Relaxed point defects in ZnSe (F-43m)

Each is one defect in a periodic cell, named by the atoms that it adds and removes. Nearby atoms may have rearranged, and its site needn't be the most stable one. Unless it was free, the lattice is the bulk crystal's, which may come from another functional.

One interstitial Co atom (CoSe64Zn64, charge +1, atomic moments summing to 2 μB), relaxed in r2SCAN:
129
Lattice="-11.3321 0 11.3321 0 11.3321 11.3321 -11.3321 11.3321 0" pbc="T T T"
Zn -0.007 0.009 0.008
Zn -2.825 2.826 0.007
Zn -5.649 5.652 0.004
Zn -8.514 8.515 0.004
Zn -2.824 0.009 2.825
Zn -5.66 2.837 2.835
Zn -0.007 2.826 2.825
Zn -8.496 5.67 2.839
Zn -2.834 5.662 2.836
Zn -11.329 8.504 2.835
Zn -5.668 8.497 2.84
Zn -8.503 11.33 2.835
Se -4.252 4.252 4.253
Se -7.082 7.081 4.251
Se -9.912 9.91 4.253
Se -12.747 12.747 4.253
Zn -5.648 0.007 5.649
Zn -8.495 2.842 5.669
Zn -2.834 2.837 5.661
Zn -11.325 5.67 5.669
Zn -5.668 5.67 5.668
Zn -0.002 5.652 5.65
Zn -14.16 8.515 5.65
Zn -8.496 8.498 5.668
Zn -2.839 8.497 5.669
Zn -11.329 11.33 5.661
Zn -5.668 11.325 5.669
Zn -8.513 14.16 5.651
Se -7.082 4.25 7.083
Se -9.913 7.081 7.083
Se -4.249 7.081 7.083
Se -12.749 9.907 7.081
Se -7.082 9.911 7.083
Se -15.586 12.747 7.081
Se -9.908 12.746 7.081
Se -12.746 15.586 7.081
Zn -8.515 0.007 8.515
Zn -11.33 2.837 8.503
Zn -5.668 2.842 8.496
Zn -14.161 5.652 8.514
Zn -8.496 5.67 8.496
Zn -2.838 5.67 8.496
Zn -11.325 8.497 8.496
Zn -5.667 8.498 8.497
Zn -0.003 8.515 8.514
Zn -14.148 11.349 8.481
Zn -8.495 11.326 8.496
Zn -2.834 11.33 8.504
Zn -11.347 14.15 8.48
Zn -5.65 14.161 8.514
Zn -16.917 8.581 8.577
Zn -8.576 16.918 8.578
Se -9.912 4.251 9.912
Se -12.749 7.079 9.91
Se -7.082 7.081 9.914
Se -9.911 9.91 9.912
Se -4.251 9.91 9.913
Se -18.415 12.747 9.91
Se -12.747 12.748 9.918
Se -7.079 12.747 9.909
Se -15.584 15.584 9.913
Se -12.746 18.414 9.909
Se -15.542 9.951 9.954
Se -9.951 15.541 9.953
Zn -8.503 2.837 11.33
Zn -11.329 5.662 11.329
Zn -5.668 5.67 11.325
Zn -14.149 8.481 11.348
Zn -8.496 8.497 11.325
Zn -2.834 8.504 11.33
Zn -17.016 11.349 11.349
Zn -11.326 11.327 11.326
Zn -5.66 11.33 11.329
Zn -8.479 14.15 11.347
Zn -14.17 14.172 11.327
Zn -11.347 17.017 11.348
Se -12.748 4.25 12.749
Se -15.586 7.078 12.748
Se -9.909 7.079 12.749
Se -18.415 9.907 12.748
Se -12.748 9.917 12.749
Se -7.08 9.908 12.749
Se -21.243 12.747 12.749
Se -15.578 12.748 12.75
Se -9.918 12.748 12.748
Se -4.251 12.747 12.749
Se -18.416 15.586 12.75
Se -12.748 15.578 12.749
Se -7.079 15.586 12.748
Se -15.587 18.415 12.75
Se -9.908 18.415 12.748
Se -12.747 21.243 12.749
Zn -11.349 8.481 14.148
Zn -8.48 11.351 14.148
Zn -8.514 5.652 14.161
Zn -5.65 8.516 14.16
Zn -14.171 11.328 14.171
Zn -17.017 14.15 14.15
Zn -11.327 14.172 14.17
Zn -14.15 17.017 14.15
Se -9.954 9.953 15.542
Se -15.546 15.543 15.546
Se -12.746 7.078 15.588
Se -15.584 9.91 15.586
Se -18.416 12.746 15.589
Se -12.749 12.748 15.579
Se -7.08 12.747 15.587
Se -21.25 15.576 15.578
Se -9.911 15.584 15.585
Se -18.414 18.413 15.606
Se -12.749 18.415 15.588
Se -15.577 21.25 15.578
Zn -8.578 8.584 16.915
Zn -16.921 16.921 16.92
Zn -11.349 11.35 17.016
Zn -14.15 14.151 17.017
Se -12.746 9.907 18.416
Se -15.587 12.747 18.417
Se -9.909 12.747 18.416
Se -18.414 15.602 18.415
Se -12.749 15.587 18.417
Se -21.22 18.413 18.414
Co -18.422 18.429 18.415
Se -15.606 18.413 18.415
Se -18.414 21.224 18.414
Se -12.747 12.747 21.245
Se -18.413 18.413 21.223
Se -15.577 15.576 21.251
Se -21.25 21.25 21.251
